Relaxed point defects in CaMgS2 (R-3m)

Each is one defect in a periodic cell, named by the atoms that it adds and removes. Nearby atoms may have rearranged, and its site needn't be the most stable one. Unless it was free, the lattice is the bulk crystal's, which may come from another functional.

Ca in place of one S atom (Ca13Mg12S23, charge +3, atomic moments summing to 0.2 μB), relaxed in r2SCAN:
48
Lattice="-7.7106 2.2259 -6.2953 -1.9276 -7.7905 -6.2953 -9.6382 1.1129 6.2953" pbc="T T T"
Mg -9.503 -2.645 -9.493
Ca -9.785 -5.529 -9.082
S -11.479 -2.303 -8.015
S -5.807 -5.558 -7.945
S -7.692 -2.231 -7.922
Ca -15.42 -4.456 -6.311
Ca -9.637 -1.11 -6.261
Ca -5.756 -1.107 -6.265
Ca -11.6 -4.392 -6.111
Ca -7.657 -4.43 -6.117
S -11.775 -0.13 -4.716
S -13.574 -3.358 -4.555
S -7.687 -6.706 -4.532
S -3.836 -6.721 -4.537
S -9.635 -3.302 -4.53
S -5.743 -3.312 -4.519
S -7.746 0.098 -4.453
S -17.467 -3.375 -4.391
Mg -10.228 0.721 -3.267
Mg -5.227 0.865 -3.192
Mg -13.609 1.072 -3.151
Mg -13.414 -5.574 -3.131
Mg -9.625 -5.56 -3.132
Mg -5.769 -5.571 -3.142
Mg -11.658 -2.31 -3.137
Mg -15.398 -2.209 -3.084
Mg -7.706 -2.228 -3.117
Mg -3.83 -2.21 -3.149
S -7.735 -4.477 -1.714
S -11.572 -4.442 -1.687
S -13.476 -1.094 -1.702
S -9.573 -1.072 -1.71
S -5.79 -1.064 -1.708
S -1.941 -1.129 -1.713
S -15.408 2.22 -1.676
S -11.435 2.256 -1.731
Ca -5.865 -3.4 -0.084
Ca -11.479 0.065 -0.087
Ca -13.489 -3.316 0.011
Ca -9.646 -3.346 -0.015
Ca -3.861 -0.01 0.023
Ca -7.677 -0.061 0.15
S -11.543 -2.036 1.589
S -13.345 1.062 1.612
S -7.766 -2.282 1.734
S -9.596 1.137 1.738
Mg -9.587 -1.014 3.156
Ca -9.66 1.111 6.228

Ca in place of one S atom (Ca13Mg12S23, charge +1, atomic moments summing to 0.4 μB), relaxed in r2SCAN:
48
Lattice="-7.7106 2.2259 -6.2953 -1.9276 -7.7905 -6.2953 -9.6382 1.1129 6.2953" pbc="T T T"
Mg -9.53 -2.725 -9.27
Ca -9.743 -5.586 -9.197
S -11.617 -2.161 -7.996
S -5.621 -5.536 -7.948
S -7.596 -2.084 -7.94
Ca -7.729 -4.46 -6.364
Ca -15.436 -4.442 -6.262
Ca -11.54 -4.415 -6.285
Ca -9.653 -1.114 -6.268
Ca -3.821 -4.428 -6.238
Ca -5.746 -1.086 -6.229
S -11.75 -0.108 -4.677
S -7.704 -6.678 -4.577
S -3.893 -6.731 -4.555
S -13.512 -3.368 -4.577
S -9.634 -3.329 -4.574
S -5.795 -3.343 -4.589
S -17.373 -3.347 -4.484
S -7.787 0.013 -4.526
Mg -9.615 -5.55 -3.159
Mg -5.808 -5.548 -3.166
Mg -7.709 -2.262 -3.157
Mg -10.236 0.737 -3.154
Mg -13.389 -5.559 -3.127
Mg -11.622 -2.326 -3.141
Mg -15.376 -2.197 -3.111
Mg -3.88 -2.238 -3.127
Mg -13.603 1.118 -3.145
Mg -5.244 0.896 -2.977
S -7.745 -4.474 -1.71
S -11.54 -4.446 -1.679
S -9.641 -1.157 -1.701
S -5.754 -1.197 -1.698
S -13.46 -1.088 -1.688
S -1.931 -1.116 -1.701
S -11.584 2.242 -1.715
S -15.401 2.252 -1.676
Ca -9.639 -3.361 0.035
Ca -5.88 -3.397 -0.029
Ca -11.502 0.042 -0.01
Ca -7.669 0.007 0
Ca -3.867 -0.011 0.023
S -7.745 -2.223 1.717
S -11.543 -2.108 1.685
S -13.389 1.081 1.692
S -9.597 1.138 1.726
Mg -9.574 -1.012 3.164
Ca -9.652 1.11 6.244

Ca in place of one S atom (Ca13Mg12S23, charge -1, atomic moments summing to 0.4 μB), relaxed in r2SCAN:
48
Lattice="-7.7106 2.2259 -6.2953 -1.9276 -7.7905 -6.2953 -9.6382 1.1129 6.2953" pbc="T T T"
Ca -9.67 -5.588 -9.37
Mg -9.584 -2.756 -9.097
S -5.514 -5.509 -7.976
S -11.73 -2.097 -7.993
S -7.52 -2.02 -7.982
Ca -7.774 -4.482 -6.527
Ca -11.495 -4.446 -6.476
Ca -13.581 -1.162 -6.252
Ca -9.654 -1.159 -6.27
Ca -15.452 -4.43 -6.239
Ca -3.81 -4.426 -6.219
Ca -5.738 -1.084 -6.222
S -7.735 -6.669 -4.592
S -3.925 -6.69 -4.593
S -13.466 -3.376 -4.598
S -9.645 -3.362 -4.589
S -5.818 -3.357 -4.632
S -17.32 -3.32 -4.555
S -11.684 -0.069 -4.619
S -7.755 -0.057 -4.598
Mg -13.369 -5.553 -3.15
Mg -9.609 -5.546 -3.172
Mg -5.847 -5.534 -3.189
Mg -11.592 -2.34 -3.151
Mg -7.718 -2.293 -3.189
Mg -13.608 1.148 -3.151
Mg -3.912 -2.257 -3.143
Mg -15.353 -2.187 -3.129
Mg -10.219 0.783 -2.946
Mg -5.244 0.868 -2.809
S -11.533 -4.472 -1.683
S -7.742 -4.467 -1.706
S -9.708 -1.277 -1.683
S -5.752 -1.307 -1.694
S -13.451 -1.088 -1.685
S -1.947 -1.125 -1.71
S -11.748 2.249 -1.683
S -15.424 2.269 -1.684
Ca -7.676 0.056 -0.17
Ca -11.514 0.029 0.032
Ca -3.897 0.007 0.03
Ca -9.637 -3.374 0.056
S -7.729 -2.181 1.696
S -11.545 -2.142 1.739
S -13.408 1.089 1.735
S -9.585 1.145 1.688
Mg -9.566 -1.011 3.144
Ca -9.676 1.092 6.226

Ca in place of one S atom (Ca13Mg12S23, charge -3, atomic moments summing to 0.3 μB), relaxed in r2SCAN:
48
Lattice="-7.7106 2.2259 -6.2953 -1.9276 -7.7905 -6.2953 -9.6382 1.1129 6.2953" pbc="T T T"
Ca -9.677 -5.586 -9.371
Mg -9.563 -2.76 -9.058
S -5.466 -5.482 -7.986
S -11.749 -2.093 -7.995
S -7.483 -1.992 -7.984
Ca -11.466 -4.519 -6.579
Ca -7.782 -4.494 -6.572
Ca -9.651 -1.181 -6.262
Ca -15.458 -4.414 -6.226
Ca -3.791 -4.415 -6.208
Ca -13.565 -1.154 -6.235
Ca -5.717 -1.077 -6.211
S -7.751 -6.66 -4.607
S -3.94 -6.678 -4.613
S -13.452 -3.377 -4.594
S -9.642 -3.381 -4.605
S -5.819 -3.36 -4.627
S -17.323 -3.32 -4.58
S -7.744 -0.072 -4.61
S -11.652 -0.048 -4.592
Mg -5.856 -5.553 -3.194
Mg -9.61 -5.548 -3.183
Mg -11.586 -2.351 -3.165
Mg -7.736 -2.295 -3.192
Mg -13.614 1.159 -3.168
Mg -13.36 -5.559 -3.139
Mg -3.91 -2.258 -3.137
Mg -15.352 -2.185 -3.133
Mg -10.202 0.796 -2.805
Mg -5.245 0.888 -2.764
S -11.532 -4.488 -1.677
S -7.736 -4.466 -1.713
S -9.748 -1.388 -1.696
S -5.761 -1.339 -1.7
S -13.447 -1.085 -1.69
S -1.972 -1.139 -1.681
S -15.436 2.275 -1.679
S -11.865 2.272 -1.695
Ca -7.72 0.122 -0.285
Ca -0.043 -0.024 -0.053
Ca -3.922 0.025 0.03
Ca -11.467 0.059 0.013
Ca -9.623 -3.385 0.067
S -7.724 -2.169 1.7
S -11.526 -2.13 1.749
S -9.594 1.14 1.728
S -13.392 1.1 1.75
Mg -9.568 -1 3.155

Mg in place of one S atom (Ca12Mg13S23, charge +2), relaxed in r2SCAN:
48
Lattice="-7.7106 2.2259 -6.2953 -1.9276 -7.7905 -6.2953 -9.6382 1.1129 6.2953" pbc="T T T"
Mg -9.609 -2.803 -9.41
Mg -9.644 -5.566 -9.203
S -11.557 -2.189 -7.978
S -7.7 -2.174 -7.951
S -5.735 -5.576 -7.949
Ca -15.447 -4.447 -6.276
Ca -11.557 -4.434 -6.305
Ca -7.71 -4.447 -6.282
Ca -3.836 -4.437 -6.268
Ca -5.767 -1.103 -6.267
Ca -9.634 -1.088 -6.239
S -7.704 -6.677 -4.591
S -13.523 -3.37 -4.582
S -9.639 -3.332 -4.589
S -5.785 -3.341 -4.563
S -11.69 -0.07 -4.632
S -3.764 -6.729 -4.428
S -17.437 -3.385 -4.415
S -7.708 0.109 -4.428
Mg -9.624 -5.556 -3.16
Mg -13.403 -5.571 -3.147
Mg -5.806 -5.554 -3.121
Mg -11.622 -2.299 -3.145
Mg -15.395 -2.209 -3.104
Mg -7.714 -2.249 -3.125
Mg -3.854 -2.222 -3.131
Mg -10.101 0.848 -3.143
Mg -5.307 0.872 -3.113
Mg -13.588 1.106 -3.147
S -7.738 -4.463 -1.697
S -11.561 -4.448 -1.693
S -13.499 -1.111 -1.699
S -9.64 -1.146 -1.709
S -5.752 -1.122 -1.682
S -1.925 -1.11 -1.7
S -15.417 2.232 -1.69
S -11.601 2.244 -1.709
Ca -9.652 -3.359 0.018
Ca -5.841 -3.37 -0.016
Ca -11.526 0.024 -0.048
Ca -7.692 0.001 -0.007
Ca -3.834 -0.009 0.054
S -7.754 -2.235 1.713
S -11.555 -2.11 1.662
S -13.39 1.068 1.658
S -9.596 1.14 1.682
Mg -9.597 -1.027 3.148
Ca -9.639 1.114 6.251

Mg in place of one S atom (Ca12Mg13S23, charge +4), loosely relaxed in r2SCAN:
48
Lattice="-7.7106 2.2259 -6.2953 -1.9276 -7.7905 -6.2953 -9.6382 1.1129 6.2953" pbc="T T T"
Mg -9.681 -5.57 -9.911
Mg -9.566 -2.701 -9.389
S -11.531 -2.26 -7.967
S -5.794 -5.553 -7.9
S -7.703 -2.226 -7.895
Ca -15.439 -4.455 -6.3
Ca -9.659 -1.103 -6.245
Ca -11.685 -4.353 -6.121
Ca -7.575 -4.368 -6.093
S -11.731 -0.093 -4.652
S -7.7 -6.677 -4.583
S -9.633 -3.328 -4.578
S -3.813 -6.715 -4.471
S -13.595 -3.35 -4.521
S -5.728 -3.304 -4.483
S -7.723 0.073 -4.452
S -17.437 -3.379 -4.376
Mg -13.427 -5.568 -3.151
Mg -9.61 -5.549 -3.164
Mg -5.81 -5.553 -3.075
Mg -11.641 -2.278 -3.137
Mg -7.715 -2.26 -3.07
Mg -3.835 -2.211 -3.141
Mg -10.196 0.779 -3.147
Mg -5.218 0.853 -3.099
Mg -13.579 1.077 -3.139
Mg -15.38 -2.198 -3.021
S -7.744 -4.471 -1.698
S -11.572 -4.418 -1.722
S -13.468 -1.095 -1.683
S -9.584 -1.09 -1.684
S -5.798 -1.071 -1.667
S -1.964 -1.137 -1.73
S -15.395 2.21 -1.712
S -11.512 2.259 -1.691
Ca -9.657 -3.354 -0.005
Ca -5.868 -3.392 -0.023
Ca -13.462 -3.299 0.025
Ca -15.371 0.01 0.027
Ca -11.498 0.04 -0.039
Ca -3.856 -0.021 0.044
Ca -7.69 -0.151 0.175
S -11.533 -2.093 1.646
S -13.366 1.08 1.645
S -9.574 1.154 1.688
S -7.771 -2.309 1.769
Mg -9.601 -1.044 3.141
Ca -9.66 1.108 6.012

Mg in place of one S atom (Ca12Mg13S23, charge -2), loosely relaxed in r2SCAN:
48
Lattice="-7.7106 2.2259 -6.2953 -1.9276 -7.7905 -6.2953 -9.6382 1.1129 6.2953" pbc="T T T"
Mg -9.609 -2.941 -9.23
Mg -9.647 -5.565 -8.674
S -5.542 -5.506 -8.007
S -11.691 -2.103 -8.011
S -7.537 -2.044 -8.009
Ca -11.516 -4.489 -6.523
Ca -7.744 -4.47 -6.519
Ca -9.631 -1.165 -6.285
Ca -13.521 -1.125 -6.26
Ca -15.472 -4.42 -6.237
Ca -3.805 -4.444 -6.241
Ca -7.738 2.211 -6.198
S -7.753 -6.657 -4.623
S -13.453 -3.368 -4.616
S -9.642 -3.382 -4.624
S -5.818 -3.355 -4.646
S -11.607 -0.022 -4.587
S -3.888 -6.676 -4.542
S -17.358 -3.341 -4.506
S -7.725 -0.033 -4.544
Mg -9.623 -5.552 -3.167
Mg -5.836 -5.551 -3.186
Mg -11.578 -2.331 -3.15
Mg -7.727 -2.276 -3.183
Mg -13.381 -5.567 -3.131
Mg -15.362 -2.192 -3.137
Mg -3.889 -2.243 -3.136
Mg -13.593 1.156 -3.15
Mg -9.992 0.915 -2.955
Mg -5.43 0.944 -2.939
S -11.539 -4.508 -1.672
S -7.727 -4.461 -1.71
S -9.723 -1.353 -1.711
S -5.736 -1.276 -1.714
S -13.459 -1.091 -1.699
S -1.935 -1.116 -1.686
S -15.462 2.283 -1.676
S -11.822 2.277 -1.71
Ca -7.719 0.067 -0.23
Ca -3.897 0.037 0.012
Ca -11.482 0.053 -0.044
Ca -9.634 -3.391 0.06
Ca -15.387 0.045 0.052
S -11.544 -2.152 1.729
S -7.718 -2.173 1.681
S -13.419 1.097 1.731
S -9.599 1.138 1.695
Mg -9.587 -1.011 3.163

Mg in place of one S atom (Ca12Mg13S23, charge -4), loosely relaxed in r2SCAN:
48
Lattice="-7.7106 2.2259 -6.2953 -1.9276 -7.7905 -6.2953 -9.6382 1.1129 6.2953" pbc="T T T"
Ca -9.652 -5.57 -12.42
Mg -9.583 -3.079 -9.288
Mg -9.667 -5.581 -8.373
S -5.576 -5.513 -8.035
S -11.677 -2.124 -8.023
S -7.567 -2.068 -8.031
Ca -11.537 -4.496 -6.456
Ca -7.765 -4.482 -6.479
Ca -15.434 -4.412 -6.289
Ca -9.637 -1.176 -6.312
Ca -13.526 -1.131 -6.279
S -7.731 -6.68 -4.59
S -3.955 -6.647 -4.618
S -13.424 -3.357 -4.604
S -9.652 -3.355 -4.589
S -17.221 -3.265 -4.638
S -5.793 -3.345 -4.643
S -7.729 -0.09 -4.61
S -11.6 -0.019 -4.592
Mg -9.627 -5.558 -3.203
Mg -5.815 -5.558 -3.201
Mg -11.566 -2.32 -3.154
Mg -7.721 -2.256 -3.199
Mg -15.38 -2.202 -3.182
Mg -13.575 1.163 -3.157
Mg -13.412 -5.572 -3.118
Mg -3.9 -2.253 -3.132
Mg -9.919 0.954 -3.006
Mg -5.529 1.03 -2.999
S -7.718 -4.453 -1.762
S -11.537 -4.522 -1.678
S -9.731 -1.31 -1.715
S -5.752 -1.263 -1.73
S -13.468 -1.096 -1.723
S -1.93 -1.111 -1.671
S -11.785 2.245 -1.713
S -15.467 2.285 -1.676
Ca -7.735 0.041 -0.157
Ca -9.614 -3.366 0.01
Ca -13.46 -3.334 0.02
Ca -15.401 0.027 0.022
Ca -11.509 0.03 -0.03
Ca -3.918 0.033 -0.023
S -11.551 -2.187 1.73
S -7.695 -2.161 1.695
S -13.451 1.11 1.729
S -9.657 1.101 1.739
Mg -9.607 -1.037 3.181

Mg in place of one S atom (Ca12Mg13S23, charge +3, atomic moments summing to 0.3 μB), loosely relaxed in r2SCAN:
48
Lattice="-7.7106 2.2259 -6.2953 -1.9276 -7.7905 -6.2953 -9.6382 1.1129 6.2953" pbc="T T T"
Mg -9.65 -5.57 -9.528
Mg -9.598 -2.752 -9.4
S -11.551 -2.217 -7.974
S -5.76 -5.564 -7.925
S -7.7 -2.202 -7.926
Ca -15.449 -4.461 -6.282
Ca -11.613 -4.396 -6.228
Ca -7.657 -4.418 -6.197
Ca -9.649 -1.096 -6.245
S -7.703 -6.682 -4.583
S -13.553 -3.362 -4.567
S -9.64 -3.326 -4.582
S -11.702 -0.077 -4.635
S -5.76 -3.325 -4.539
S -3.77 -6.731 -4.435
S -17.442 -3.388 -4.399
S -7.712 0.103 -4.437
Mg -13.411 -5.566 -3.151
Mg -9.62 -5.552 -3.159
Mg -5.812 -5.547 -3.1
Mg -11.636 -2.29 -3.141
Mg -7.711 -2.256 -3.101
Mg -15.386 -2.203 -3.074
Mg -3.847 -2.219 -3.13
Mg -10.149 0.823 -3.14
Mg -5.257 0.856 -3.104
Mg -13.587 1.089 -3.141
S -7.744 -4.467 -1.688
S -11.566 -4.438 -1.705
S -13.488 -1.107 -1.691
S -9.616 -1.124 -1.704
S -5.771 -1.102 -1.678
S -1.934 -1.114 -1.714
S -15.413 2.224 -1.704
S -11.569 2.256 -1.704
Ca -9.663 -3.353 0.012
Ca -5.845 -3.373 -0.016
Ca -13.465 -3.31 0.024
Ca -15.384 0.014 0.024
Ca -11.518 0.03 -0.048
Ca -3.848 -0.015 0.05
Ca -7.688 -0.065 0.068
S -7.762 -2.264 1.728
S -11.55 -2.099 1.655
S -13.377 1.067 1.656
S -9.585 1.146 1.683
Mg -9.6 -1.038 3.144
Ca -9.641 1.115 6.167

Mg in place of one S atom (Ca12Mg13S23, charge +1, atomic moments summing to 0.3 μB), loosely relaxed in r2SCAN:
48
Lattice="-7.7106 2.2259 -6.2953 -1.9276 -7.7905 -6.2953 -9.6382 1.1129 6.2953" pbc="T T T"
Mg -9.645 -2.829 -9.324
Mg -9.571 -5.522 -9.047
S -5.673 -5.569 -7.962
S -11.623 -2.132 -7.98
S -7.66 -2.124 -7.964
Ca -7.748 -4.47 -6.38
Ca -11.53 -4.425 -6.367
Ca -3.839 -4.454 -6.252
Ca -15.448 -4.442 -6.261
Ca -13.569 -1.154 -6.284
Ca -9.641 -1.089 -6.256
Ca -5.779 -1.095 -6.252
S -7.71 -6.673 -4.606
S -13.5 -3.377 -4.587
S -5.816 -3.358 -4.596
S -9.637 -3.338 -4.605
S -11.687 -0.068 -4.619
S -3.807 -6.752 -4.467
S -7.75 0.078 -4.471
S -17.424 -3.379 -4.423
Mg -9.624 -5.555 -3.17
Mg -10.049 0.878 -3.173
Mg -13.398 -5.566 -3.139
Mg -5.809 -5.554 -3.147
Mg -11.605 -2.298 -3.14
Mg -15.395 -2.208 -3.112
Mg -7.716 -2.249 -3.15
Mg -3.871 -2.232 -3.13
Mg -13.578 1.119 -3.14
Mg -5.349 0.855 -3.029
S -11.546 -4.453 -1.686
S -7.742 -4.467 -1.705
S -5.733 -1.205 -1.684
S -13.492 -1.109 -1.695
S -9.648 -1.146 -1.707
S -1.915 -1.103 -1.704
S -15.415 2.248 -1.686
S -11.603 2.238 -1.708
Ca -7.672 0.021 -0.07
Ca -9.646 -3.363 0.032
Ca -11.529 0.023 -0.032
Ca -3.838 -0.012 0.039
Ca -0.006 -0.001 -0.005
S -7.748 -2.209 1.708
S -11.559 -2.134 1.683
S -13.412 1.076 1.684
S -9.593 1.141 1.669
Mg -9.594 -1.025 3.155

Mg in place of one S atom (Ca12Mg13S23, charge -1, atomic moments summing to 0.3 μB), relaxed in r2SCAN:
48
Lattice="-7.7106 2.2259 -6.2953 -1.9276 -7.7905 -6.2953 -9.6382 1.1129 6.2953" pbc="T T T"
Mg -9.638 -2.902 -9.244
Mg -9.592 -5.527 -8.722
S -5.578 -5.537 -8.001
S -11.688 -2.092 -8.003
S -7.578 -2.056 -8.006
Ca -7.733 -4.458 -6.471
Ca -11.54 -4.422 -6.455
Ca -13.55 -1.141 -6.261
Ca -9.636 -1.143 -6.29
Ca -3.833 -4.458 -6.24
Ca -15.456 -4.431 -6.245
Ca -5.776 -1.088 -6.242
Ca -7.735 2.211 -6.224
S -7.737 -6.666 -4.612
S -13.474 -3.364 -4.598
S -9.645 -3.364 -4.608
S -5.815 -3.356 -4.624
S -11.641 -0.043 -4.611
S -3.875 -6.711 -4.526
S -17.382 -3.36 -4.479
S -7.749 -0.009 -4.536
Mg -9.622 -5.552 -3.166
Mg -5.823 -5.55 -3.178
Mg -7.721 -2.265 -3.179
Mg -13.387 -5.562 -3.139
Mg -11.583 -2.306 -3.143
Mg -15.389 -2.206 -3.129
Mg -3.883 -2.237 -3.136
Mg -9.98 0.913 -3.105
Mg -13.573 1.141 -3.144
Mg -5.416 0.901 -2.958
S -11.538 -4.481 -1.677
S -7.734 -4.462 -1.704
S -5.73 -1.273 -1.706
S -9.695 -1.242 -1.706
S -13.477 -1.102 -1.695
S -1.915 -1.104 -1.704
S -11.708 2.244 -1.708
S -15.433 2.271 -1.679
Ca -7.677 0.014 -0.159
Ca -11.524 0.026 -0.024
Ca -3.877 0.017 0.008
Ca -9.641 -3.378 0.052
S -11.557 -2.153 1.713
S -7.725 -2.191 1.695
S -13.427 1.087 1.712
S -9.593 1.142 1.663
Mg -9.582 -1.016 3.154

Mg in place of one S atom (Ca12Mg13S23, charge -3, atomic moments summing to 0.3 μB), relaxed in r2SCAN:
48
Lattice="-7.7106 2.2259 -6.2953 -1.9276 -7.7905 -6.2953 -9.6382 1.1129 6.2953" pbc="T T T"
Mg -9.599 -3.033 -9.285
Mg -9.661 -5.575 -8.429
S -5.561 -5.51 -8.037
S -11.692 -2.117 -8.023
S -7.553 -2.061 -8.037
Ca -11.533 -4.487 -6.456
Ca -7.744 -4.471 -6.467
Ca -15.431 -4.415 -6.272
Ca -3.831 -4.439 -6.262
Ca -9.636 -1.191 -6.32
Ca -13.526 -1.13 -6.272
Ca -5.76 -1.098 -6.264
Ca -7.74 2.21 -6.164
S -7.736 -6.676 -4.585
S -3.948 -6.657 -4.624
S -13.447 -3.355 -4.599
S -9.65 -3.361 -4.585
S -17.278 -3.299 -4.615
S -5.8 -3.348 -4.632
S -7.735 -0.09 -4.623
S -11.606 -0.023 -4.612
Mg -9.628 -5.557 -3.178
Mg -5.818 -5.562 -3.197
Mg -11.568 -2.315 -3.155
Mg -7.726 -2.257 -3.195
Mg -15.384 -2.204 -3.169
Mg -13.574 1.155 -3.156
Mg -13.4 -5.573 -3.123
Mg -3.895 -2.248 -3.134
Mg -9.937 0.946 -3.017
Mg -5.501 0.996 -2.993
S -11.543 -4.504 -1.665
S -7.712 -4.451 -1.737
S -9.726 -1.317 -1.717
S -5.75 -1.274 -1.727
S -13.463 -1.094 -1.715
S -1.938 -1.119 -1.677
S -15.458 2.276 -1.667
S -11.79 2.252 -1.716
Ca -7.724 0.048 -0.163
Ca -9.613 -3.363 0.027
Ca -11.483 0.048 -0.043
Ca -3.923 0.041 -0.026
S -11.55 -2.167 1.714
S -7.703 -2.177 1.696
S -13.434 1.098 1.714
S -9.638 1.112 1.74
Mg -9.6 -1.027 3.173

One S vacancy (Ca24Mg24S47, charge +2), relaxed in r2SCAN:
95
Lattice="11.5659 6.6776 0 11.5659 -6.6776 0 -3.8553 4.4517 -12.5906" pbc="T T T"
Ca 7.71 -2.225 -12.587
Ca 11.573 4.453 -12.583
S 0.076 2.192 -10.932
S 3.881 2.217 -10.88
S 11.543 2.218 -10.87
S 15.357 2.189 -10.933
S 7.71 2.311 -10.931
S 1.908 5.55 -10.877
S 5.786 5.595 -10.877
S 9.643 5.598 -10.877
S 13.522 5.559 -10.877
S 5.838 -1.136 -10.794
S 9.586 -1.137 -10.794
S 7.716 8.971 -10.786
Mg 7.714 0.268 -9.6
Mg -1.695 3.213 -9.601
Mg 17.124 3.211 -9.601
Mg 1.969 3.333 -9.456
Mg 13.461 3.331 -9.459
Mg 5.777 3.38 -9.456
Mg 9.651 3.382 -9.457
Mg 3.83 6.654 -9.458
Mg 11.597 6.656 -9.457
Mg 3.864 0 -9.437
Mg 11.564 0.001 -9.437
Mg 7.715 6.688 -9.437
S 11.504 -2.228 -7.997
S 1.931 1.115 -8.015
S 5.826 1.062 -7.995
S 9.604 1.062 -7.997
S 13.497 1.116 -8.014
S 17.381 1.177 -7.996
S 15.492 4.447 -7.997
S 3.86 4.456 -8.007
S 7.713 4.455 -8.015
S 11.573 4.454 -8.008
S 9.617 7.856 -7.995
Ca 13.513 -1.104 -6.291
Ca 0.012 2.227 -6.282
Ca 3.843 2.242 -6.292
Ca 7.715 2.241 -6.282
Ca 11.583 2.243 -6.289
Ca 15.419 2.227 -6.28
Ca 5.784 5.549 -6.291
Ca 9.647 5.55 -6.294
Ca 13.481 5.574 -6.292
Ca 5.646 -1.031 -6.16
Ca 9.787 -1.026 -6.158
Ca 19.281 2.067 -6.158
S 9.617 -3.318 -4.624
S 3.811 0.029 -4.551
S 7.715 -0.027 -4.63
S 15.44 0.004 -4.588
S 5.773 3.327 -4.582
S 9.649 3.336 -4.581
S 1.922 3.356 -4.581
S 13.505 3.361 -4.582
S 17.384 3.357 -4.621
S 7.717 6.627 -4.551
S 11.554 6.682 -4.581
S 11.616 0.037 -4.548
Mg 7.719 -2.215 -3.14
Mg 11.594 -2.215 -3.12
Mg 15.421 -2.214 -3.145
Mg 1.898 1.13 -3.137
Mg 5.779 1.128 -3.128
Mg 9.648 1.138 -3.127
Mg 13.534 1.134 -3.139
Mg 17.338 1.087 -3.127
Mg 21.224 1.093 -3.125
Mg 7.708 4.421 -3.132
Mg 11.571 4.463 -3.143
Mg 15.406 4.454 -3.121
S 11.562 -4.445 -1.705
S 5.787 -1.11 -1.725
S 9.646 -1.104 -1.725
S 13.506 -1.1 -1.705
S 17.351 -1.121 -1.704
S 3.834 2.221 -1.71
S 7.711 2.217 -1.717
S 15.437 2.232 -1.717
S 19.297 2.215 -1.73
S 11.579 2.253 -1.709
S 9.641 5.56 -1.694
S 13.49 5.575 -1.692
Ca 5.826 -3.354 -0.038
Ca 9.635 -3.331 -0.022
Ca 13.501 -3.327 -0.013
Ca 3.861 0.007 -0.018
Ca 7.715 0 -0.001
Ca 11.572 0.046 -0.035
Ca 19.278 0.004 -0.019
Ca 5.745 3.319 -0.027
Ca 9.648 3.339 -0.013
Ca 13.496 3.345 -0.012

One Ca vacancy (Ca23Mg24S48, charge -2), relaxed in r2SCAN:
95
Lattice="11.5659 6.6776 0 11.5659 -6.6776 0 -3.8553 4.4517 -12.5906" pbc="T T T"
S 0.001 2.223 -10.877
S 3.863 2.231 -10.89
S 7.711 2.226 -10.879
S 11.556 2.232 -10.89
S 15.419 2.224 -10.88
S 1.928 5.556 -10.89
S 5.772 5.572 -10.89
S 9.647 5.572 -10.889
S 13.491 5.556 -10.887
S 5.737 -1.085 -10.812
S 9.683 -1.086 -10.815
S 7.71 8.851 -10.813
Mg 7.711 -0.066 -9.504
Mg 3.886 -0.017 -9.46
Mg 11.534 -0.019 -9.464
Mg 1.925 3.339 -9.455
Mg 5.785 3.337 -9.459
Mg 9.637 3.337 -9.454
Mg 13.496 3.337 -9.454
Mg -1.985 3.371 -9.507
Mg 17.404 3.372 -9.508
Mg 3.856 6.681 -9.452
Mg 7.711 6.714 -9.46
Mg 11.564 6.68 -9.449
S 7.706 -2.227 -7.972
S 11.581 -2.237 -7.988
S 1.939 1.107 -8.008
S 5.791 1.136 -7.989
S 9.636 1.128 -7.988
S 13.481 1.102 -8.006
S 17.328 1.109 -7.988
S 11.567 4.448 -8.012
S 15.41 4.434 -7.988
S 3.86 4.45 -8.012
S 7.707 4.461 -8.007
S 9.657 7.785 -7.988
Ca 5.775 -1.106 -6.3
Ca 9.639 -1.114 -6.3
Ca 13.497 -1.122 -6.295
Ca 0.001 2.231 -6.29
Ca 3.862 2.228 -6.294
Ca 7.716 2.226 -6.296
Ca 11.561 2.226 -6.293
Ca 15.415 2.224 -6.295
Ca 19.275 2.22 -6.299
Ca 5.78 5.573 -6.295
Ca 9.637 5.565 -6.29
Ca 13.501 5.556 -6.289
S 9.619 -3.334 -4.601
S 3.866 0.017 -4.601
S 7.709 0.003 -4.578
S 11.57 -0.01 -4.583
S 15.416 0.001 -4.577
S 1.949 3.342 -4.602
S 5.796 3.349 -4.583
S 9.641 3.323 -4.601
S 13.485 3.316 -4.601
S 17.338 3.344 -4.581
S 7.695 6.689 -4.602
S 11.57 6.678 -4.618
Mg 11.565 -2.263 -3.13
Mg 7.713 -2.228 -3.14
Mg 15.421 -2.23 -3.137
Mg 1.872 1.08 -3.081
Mg 5.781 1.114 -3.135
Mg 9.64 1.114 -3.136
Mg 13.491 1.115 -3.131
Mg 17.351 1.113 -3.134
Mg 21.262 1.079 -3.083
Mg 7.742 4.471 -3.126
Mg 11.565 4.517 -3.085
Mg 15.391 4.468 -3.13
S 11.566 -4.399 -1.776
S 9.593 5.537 -1.774
S 13.54 5.536 -1.777
S 5.785 -1.105 -1.702
S 9.63 -1.121 -1.7
S 13.504 -1.121 -1.7
S 17.349 -1.105 -1.699
S 3.858 2.227 -1.709
S 7.721 2.22 -1.7
S 11.566 2.225 -1.711
S 15.413 2.22 -1.699
S 19.276 2.228 -1.713
Ca 9.69 -3.43 0.001
Ca 13.441 -3.429 0
Ca 5.783 -3.339 0.001
Ca 3.753 -0.003 0
Ca 7.71 -0.001 0
Ca 11.566 0 0.001
Ca 15.422 0 0.001
Ca 19.378 0.003 0.001
Ca 5.783 3.339 0.001
Ca 9.691 3.428 0.001
Ca 13.441 3.43 0.001
